Relaxed structures from a DFT study of the In vacancy at the perfect screw dislocation in InP (F-43m)

They can include metastable forms and reference structures, such as a clean host or a free molecule. Learned potentials proposed many of the starting structures, and made any amorphous part.

The defect in the perfect supercell (In287P288, charge -1), relaxed in r2SCAN:
575
Lattice="21.7031 -20.4618 0 21.7031 20.4618 0 0 0 16.707" pbc="T T T"
P 21.7 -17.908 0.004
In 24.11 -17.052 -0.001
P 16.888 -14.481 0.003
In 19.301 -13.633 -0.001
P 12.058 -11.075 0.006
In 14.472 -10.226 0.001
P 14.476 -7.668 0
In 9.634 -6.823 0.005
P 9.638 -4.266 0.002
P 38.51 -4.278 0.012
In 4.799 -3.418 0.008
P 4.809 -0.86 0.003
P 40.975 -0.868 0.014
P 33.77 -0.845 0
In 36.17 0.019 0.002
In 43.383 -0.011 0.01
P 28.943 2.556 0
P 36.175 2.58 0.007
In 31.353 3.417 0.007
In 38.587 3.421 0.005
P 24.107 5.97 0.004
P 31.348 5.977 0.008
In 26.52 6.82 0.006
In 33.761 6.828 0.006
P 19.256 9.389 0.014
P 26.514 9.379 0.013
In 21.666 10.23 0.019
In 28.926 10.231 0.01
P 21.653 12.787 0.037
P 28.922 12.789 0.011
In 24.068 13.636 0.018
P 24.089 16.194 0.015
In 19.217 17.022 0.025
In 16.408 13.626 0.284
In 35.424 -6.83 1.846
P 15.54 9.547 1.857
P 32.872 -7.658 1.998
In 27.843 -6.827 2.038
P 34.999 -4.272 2.038
In 30.2 -3.432 2.047
In 15.631 6.969 2.007
In 10.898 10.255 2.044
In 20.502 -17.042 2.091
P 20.509 -14.483 2.087
P 27.747 -14.487 2.077
In 15.678 -13.634 2.091
In 22.922 -13.632 2.082
P 15.682 -11.075 2.09
P 22.933 -11.073 2.078
P 30.183 -11.069 2.066
In 10.847 -10.227 2.095
In 18.097 -10.226 2.084
In 25.348 -10.221 2.072
P 10.846 -7.669 2.095
P 18.106 -7.668 2.082
P 25.403 -7.663 2.061
In 13.263 -6.821 2.089
In 20.523 -6.817 2.077
P 6.015 -4.264 2.095
P 13.264 -4.264 2.086
P 20.512 -4.259 2.076
P 27.776 -4.268 2.064
In 8.428 -3.413 2.09
In 15.678 -3.413 2.081
In 22.928 -3.408 2.074
In 37.374 -3.363 2.097
P 1.197 -0.85 2.097
P 8.435 -0.855 2.086
P 15.677 -0.855 2.078
P 30.164 -0.866 2.076
P 22.918 -0.85 2.077
P 37.38 -0.81 2.102
In 3.607 0.001 2.091
In 10.849 -0.001 2.081
In 18.087 0.006 2.078
In 25.333 0 2.079
In 32.575 -0.003 2.084
In 39.791 0.015 2.1
P 3.618 2.561 2.087
P 10.855 2.556 2.075
P 18.083 2.564 2.076
P 25.322 2.559 2.085
P 32.558 2.561 2.094
P 39.795 2.574 2.095
In 6.03 3.415 2.081
In 13.268 3.416 2.072
In 20.495 3.42 2.08
In 27.737 3.408 2.088
In 34.968 3.42 2.096
P 13.268 5.972 2.067
P 20.484 5.976 2.086
P 27.728 5.968 2.095
P 34.968 5.98 2.095
In 8.459 6.833 2.069
In 22.895 6.824 2.092
In 30.14 6.825 2.096
P 22.888 9.382 2.102
P 30.136 9.384 2.099
In 25.299 10.232 2.101
In 17.991 10.268 2.072
P 18.04 12.817 2.142
P 25.292 12.791 2.106
In 27.707 13.64 2.099
In 20.446 13.651 2.121
P 20.472 16.208 2.106
In 22.882 17.052 2.102
In 28.971 -10.221 4.148
P 29.066 -7.665 4.124
In 24.169 -6.82 4.147
In 31.526 -6.834 4.066
P 31.394 -4.278 4.145
In 33.81 -3.442 4.137
In 16.864 3.464 4.139
P 16.839 6.033 4.104
In 12.062 6.833 4.149
P 12.079 9.385 4.142
In 14.49 10.272 4.081
In 21.698 -20.457 4.186
P 21.706 -17.897 4.18
In 24.117 -17.045 4.175
P 16.887 -14.484 4.18
P 24.127 -14.486 4.17
In 19.299 -13.634 4.175
In 26.54 -13.633 4.164
P 12.057 -11.076 4.183
P 19.307 -11.075 4.172
P 26.555 -11.074 4.159
In 14.472 -10.227 4.178
In 21.722 -10.224 4.166
P 14.477 -7.669 4.177
P 21.745 -7.666 4.16
In 9.632 -6.82 4.183
In 16.894 -6.821 4.172
P 9.639 -4.262 4.179
P 16.89 -4.263 4.168
P 24.142 -4.261 4.158
P 38.577 -4.254 4.192
In 4.805 -3.412 4.184
In 12.053 -3.411 4.173
In 19.303 -3.408 4.165
In 26.561 -3.418 4.151
P 4.816 -0.853 4.179
P 12.057 -0.853 4.169
P 26.541 -0.858 4.164
P 33.777 -0.87 4.17
P 19.298 -0.85 4.163
P 40.993 -0.843 4.19
In 7.228 -0.001 4.173
In 14.47 0.002 4.164
In 21.711 0.004 4.166
In 28.957 -0.012 4.163
In 36.175 0.013 4.191
P 7.235 2.557 4.169
P 14.47 2.559 4.159
P 21.702 2.563 4.168
P 28.943 2.551 4.175
P 36.173 2.573 4.187
In 9.647 3.411 4.162
In 24.115 3.413 4.174
In 31.354 3.411 4.18
In 38.586 3.418 4.183
P 9.653 5.968 4.159
P 24.105 5.972 4.181
P 31.347 5.972 4.184
In 19.265 6.845 4.165
In 26.518 6.822 4.183
In 33.759 6.826 4.184
P 19.24 9.4 4.155
P 26.511 9.382 4.19
In 21.658 10.24 4.18
In 28.923 10.236 4.186
P 14.496 12.82 4.2
P 21.669 12.798 4.211
P 28.918 12.794 4.19
In 24.083 13.64 4.199
P 24.097 16.2 4.19
In 19.275 17.057 4.2
In 16.903 13.638 4.269
P 30.161 -11.086 6.24
In 25.344 -10.226 6.245
P 25.381 -7.669 6.236
P 32.595 -7.68 6.236
In 27.809 -6.827 6.21
P 27.765 -4.269 6.242
In 22.933 -3.412 6.249
In 30.183 -3.429 6.236
In 18.085 0.017 6.242
P 18.075 2.579 6.226
In 13.262 3.411 6.246
P 13.264 5.966 6.237
In 8.447 6.82 6.247
In 15.669 6.844 6.23
P 15.657 9.4 6.207
In 10.874 10.226 6.229
In 20.498 -17.047 6.268
P 20.505 -14.487 6.264
P 27.738 -14.494 6.254
In 15.678 -13.636 6.269
In 22.918 -13.635 6.258
P 15.683 -11.077 6.266
P 22.928 -11.076 6.254
In 10.845 -10.226 6.271
In 18.097 -10.227 6.261
P 10.844 -7.668 6.272
P 18.113 -7.668 6.258
In 13.262 -6.821 6.265
In 20.533 -6.819 6.253
In 35 -6.813 6.301
P 6.013 -4.263 6.274
P 13.264 -4.263 6.261
P 20.517 -4.261 6.251
P 34.977 -4.257 6.27
In 8.427 -3.413 6.267
In 15.679 -3.412 6.255
In 37.387 -3.407 6.282
P 8.434 -0.855 6.262
P 15.678 -0.855 6.25
P 22.919 -0.852 6.253
P 30.16 -0.866 6.253
P 1.2 -0.85 6.275
P 37.378 -0.845 6.281
In 3.61 0 6.269
In 10.847 -0.003 6.257
In 25.334 -0.005 6.254
In 32.574 -0.015 6.257
In 39.786 0.005 6.278
P 3.617 2.559 6.264
P 10.85 2.554 6.252
P 25.322 2.556 6.261
P 32.559 2.551 6.266
P 39.79 2.566 6.273
In 6.029 3.41 6.258
In 20.49 3.424 6.253
In 27.735 3.406 6.263
In 34.967 3.416 6.275
P 20.477 5.982 6.254
P 27.726 5.968 6.27
P 34.968 5.976 6.272
In 22.891 6.83 6.266
In 30.137 6.827 6.269
P 22.877 9.389 6.272
P 30.134 9.386 6.274
In 18.07 10.238 6.272
In 25.293 10.234 6.276
P 25.286 12.793 6.296
In 20.487 13.647 6.32
In 27.703 13.64 6.282
P 20.486 16.206 6.29
In 22.894 17.053 6.282
P 18.085 12.794 6.366
P 24.118 -14.493 8.347
In 26.53 -13.642 8.341
P 19.306 -11.077 8.349
P 26.538 -11.084 8.337
In 21.72 -10.225 8.343
In 28.954 -10.237 8.327
P 21.749 -7.667 8.342
P 28.964 -7.68 8.331
In 16.897 -6.82 8.346
In 24.175 -6.822 8.337
In 31.372 -6.824 8.311
P 16.891 -4.262 8.343
P 24.141 -4.264 8.338
P 31.367 -4.269 8.341
In 12.051 -3.417 8.349
In 19.304 -3.405 8.337
In 26.559 -3.422 8.337
P 12.054 -0.86 8.344
P 26.54 -0.861 8.342
P 19.295 -0.846 8.33
In 14.468 -0.009 8.338
In 21.709 0.005 8.34
In 28.955 -0.013 8.344
P 14.469 2.546 8.33
P 7.23 2.552 8.347
P 21.698 2.565 8.342
P 28.942 2.55 8.35
In 9.643 3.403 8.341
In 16.879 3.41 8.327
In 24.112 3.414 8.348
In 31.35 3.417 8.347
P 9.647 5.959 8.336
P 16.874 5.966 8.316
In 12.061 6.81 8.326
P 12.061 9.365 8.323
In 14.463 10.245 8.309
P 21.701 -17.903 8.357
In 24.112 -17.052 8.352
P 16.885 -14.488 8.357
In 19.298 -13.637 8.353
P 12.057 -11.075 8.358
In 14.472 -10.227 8.354
P 14.479 -7.669 8.351
In 9.627 -6.823 8.361
P 9.636 -4.265 8.356
P 38.572 -4.259 8.384
In 4.802 -3.415 8.365
In 33.782 -3.421 8.368
P 4.813 -0.857 8.358
P 33.766 -0.857 8.358
P 40.987 -0.85 8.369
In 7.225 -0.006 8.352
In 36.175 -0.002 8.372
In 43.396 -0.001 8.363
P 36.173 2.561 8.363
In 38.583 3.414 8.362
P 24.101 5.974 8.355
P 31.346 5.976 8.354
In 19.281 6.83 8.354
In 26.515 6.822 8.358
In 33.759 6.828 8.358
P 19.271 9.388 8.369
P 26.506 9.382 8.365
In 21.681 10.238 8.372
In 28.919 10.233 8.362
P 21.657 12.795 8.43
P 28.912 12.791 8.372
In 16.861 13.645 8.447
In 24.074 13.638 8.395
P 24.093 16.197 8.375
In 19.277 17.051 8.38
P 14.45 12.8 8.452
In 20.494 -17.052 10.446
P 20.502 -14.492 10.442
P 27.728 -14.503 10.429
In 15.679 -13.634 10.445
In 22.914 -13.639 10.436
P 15.683 -11.075 10.442
P 22.922 -11.079 10.432
P 30.144 -11.099 10.417
In 10.845 -10.229 10.446
In 18.098 -10.226 10.438
In 25.336 -10.227 10.425
P 10.847 -7.671 10.446
P 18.11 -7.667 10.434
P 25.379 -7.669 10.438
P 32.554 -7.709 10.404
In 13.264 -6.823 10.44
In 20.529 -6.816 10.429
P 13.263 -4.266 10.437
P 20.513 -4.257 10.427
P 27.761 -4.267 10.433
In 8.424 -3.42 10.445
In 15.679 -3.416 10.431
In 22.93 -3.411 10.427
In 30.179 -3.425 10.445
P 8.429 -0.863 10.44
P 15.677 -0.86 10.427
P 22.917 -0.851 10.428
P 30.155 -0.861 10.436
In 3.6 -0.009 10.446
In 10.844 -0.014 10.433
In 18.09 -0.003 10.424
In 25.333 -0.004 10.431
In 32.558 0.019 10.434
P 10.846 2.541 10.428
P 3.609 2.55 10.441
P 18.085 2.553 10.417
P 25.321 2.556 10.435
P 32.553 2.578 10.437
In 6.02 3.401 10.435
In 13.261 3.386 10.42
In 20.494 3.417 10.434
In 27.736 3.406 10.439
In 34.968 3.42 10.448
P 13.262 5.938 10.409
P 20.484 5.976 10.445
P 27.727 5.966 10.444
P 34.968 5.98 10.446
In 8.437 6.806 10.423
In 15.671 6.799 10.411
In 22.896 6.826 10.449
In 30.138 6.823 10.444
P 15.671 9.353 10.378
P 30.134 9.382 10.448
In 10.858 10.195 10.417
In 27.808 -6.824 10.451
P 6.009 -4.268 10.454
P 34.95 -4.252 10.484
In 37.365 -3.425 10.48
P 1.189 -0.861 10.453
P 37.37 -0.858 10.464
In 39.777 -0.004 10.459
P 39.787 2.558 10.451
P 22.885 9.385 10.464
In 18.066 10.243 10.463
In 25.298 10.231 10.459
P 25.274 12.789 10.489
In 20.41 13.634 10.524
In 27.694 13.636 10.465
P 20.462 16.193 10.478
In 22.874 17.041 10.463
In 34.925 -6.806 10.563
P 17.976 12.798 10.593
P 21.697 -17.911 12.534
In 24.107 -17.056 12.529
P 16.888 -14.482 12.534
P 24.118 -14.495 12.524
In 19.3 -13.634 12.53
In 26.53 -13.641 12.518
P 12.057 -11.075 12.534
P 19.307 -11.075 12.527
P 26.538 -11.081 12.513
In 14.472 -10.227 12.53
In 21.721 -10.224 12.523
In 28.949 -10.225 12.501
P 14.478 -7.669 12.528
P 21.739 -7.665 12.522
P 29.055 -7.667 12.545
In 9.634 -6.825 12.536
In 16.895 -6.82 12.523
In 24.16 -6.819 12.523
In 31.5 -6.806 12.536
P 9.637 -4.268 12.532
P 16.889 -4.263 12.521
P 24.136 -4.261 12.518
P 31.405 -4.253 12.527
In 4.792 -3.425 12.542
In 12.052 -3.419 12.526
In 19.303 -3.409 12.518
In 26.553 -3.414 12.521
P 4.803 -0.866 12.535
P 12.053 -0.864 12.522
P 19.296 -0.851 12.517
P 26.539 -0.854 12.521
P 40.975 -0.866 12.548
P 33.757 -0.801 12.52
In 7.216 -0.017 12.529
In 14.468 -0.014 12.516
In 21.71 0.001 12.518
In 28.956 -0.007 12.528
In 43.383 -0.013 12.541
P 7.22 2.539 12.523
P 14.468 2.54 12.511
P 21.701 2.559 12.522
P 28.942 2.555 12.528
P 36.176 2.578 12.536
In 9.633 3.383 12.516
In 16.879 3.398 12.508
In 24.115 3.41 12.526
In 31.351 3.417 12.532
In 38.587 3.42 12.539
P 9.631 5.935 12.509
P 16.873 5.951 12.504
P 24.107 5.968 12.534
P 31.347 5.977 12.534
In 12.046 6.766 12.495
In 19.273 6.834 12.536
In 26.52 6.818 12.535
In 33.76 6.828 12.534
P 12.046 9.308 12.491
P 26.513 9.377 12.544
In 14.466 10.135 12.474
In 28.925 10.229 12.54
P 28.921 12.787 12.544
P 38.524 -4.276 12.59
In 33.824 -3.354 12.627
In 36.172 0.017 12.551
P 19.26 9.393 12.559
In 21.67 10.238 12.554
P 21.598 12.794 12.629
In 24.031 13.631 12.578
P 24.08 16.189 12.553
In 19.23 17.03 12.564
In 16.731 13.626 12.727
P 14.283 12.677 12.767
In 20.497 -17.049 14.623
P 20.507 -14.488 14.618
P 27.723 -14.509 14.606
In 15.679 -13.632 14.622
In 22.919 -13.636 14.614
P 15.682 -11.073 14.619
P 22.93 -11.076 14.61
P 30.115 -11.115 14.587
In 10.848 -10.229 14.624
In 18.097 -10.225 14.615
In 25.345 -10.224 14.607
P 32.863 -7.784 14.566
P 10.848 -7.671 14.624
P 18.106 -7.667 14.613
P 25.385 -7.666 14.609
In 13.264 -6.822 14.618
In 20.523 -6.817 14.61
In 27.814 -6.822 14.617
P 34.942 -4.445 14.577
P 6.01 -4.27 14.627
P 13.264 -4.265 14.615
P 20.511 -4.258 14.607
P 27.762 -4.264 14.607
In 8.425 -3.421 14.621
In 15.679 -3.414 14.61
In 22.927 -3.409 14.607
In 30.184 -3.428 14.613
P 1.182 -0.869 14.629
P 8.429 -0.864 14.617
P 15.677 -0.858 14.608
P 22.917 -0.85 14.608
P 30.163 -0.861 14.614
P 37.371 -0.845 14.632
In 3.593 -0.015 14.623
In 10.843 -0.017 14.611
In 18.088 0.003 14.607
In 25.332 -0.001 14.61
In 32.572 0.015 14.626
In 39.773 -0.001 14.635
P 3.604 2.545 14.617
P 10.842 2.538 14.606
P 18.081 2.56 14.607
P 25.323 2.558 14.615
P 32.555 2.576 14.623
P 39.791 2.563 14.626
In 6.016 3.395 14.612
In 13.257 3.382 14.6
In 20.493 3.415 14.611
In 27.737 3.408 14.618
In 34.968 3.424 14.625
P 13.253 5.931 14.589
P 20.486 5.972 14.618
P 27.729 5.968 14.624
P 34.968 5.983 14.624
In 8.433 6.792 14.6
In 15.662 6.782 14.6
In 22.898 6.823 14.623
In 30.14 6.823 14.625
P 15.665 9.322 14.56
P 22.887 9.38 14.637
P 30.137 9.382 14.628
In 10.827 10.134 14.581
In 25.299 10.226 14.633
In 18.032 10.256 14.643
P 25.288 12.784 14.641
In 27.704 13.635 14.63
In 22.86 17.03 14.639
In 37.233 -3.417 14.651
In 20.314 13.626 14.726
P 20.444 16.182 14.651
P 35.101 -7.564 14.839
P 17.848 12.803 14.869
In 14.258 10.537 16.33
In 33.857 -3.417 16.597
P 24.124 -14.491 16.702
In 26.538 -13.635 16.698
P 19.307 -11.074 16.703
P 26.555 -11.074 16.693
In 21.722 -10.223 16.698
In 28.972 -10.219 16.69
P 21.741 -7.665 16.697
P 29.112 -7.663 16.664
In 16.892 -6.819 16.702
In 24.162 -6.818 16.694
In 31.588 -6.835 16.66
P 16.888 -4.262 16.699
P 24.138 -4.26 16.694
P 31.424 -4.276 16.677
In 12.053 -3.416 16.704
In 19.301 -3.407 16.696
In 26.555 -3.412 16.694
P 12.055 -0.859 16.7
P 26.54 -0.853 16.698
P 19.295 -0.849 16.696
In 7.221 -0.011 16.705
In 14.468 -0.007 16.697
In 21.709 0.003 16.697
In 28.958 -0.007 16.699
P 7.225 2.546 16.7
P 14.467 2.548 16.693
P 21.702 2.561 16.699
In 9.637 3.394 16.695
In 16.874 3.419 16.698
In 24.115 3.412 16.704
P 9.639 5.947 16.687
P 16.868 5.975 16.697
In 12.058 6.782 16.681
In 19.276 6.836 16.703
P 12.023 9.322 16.666
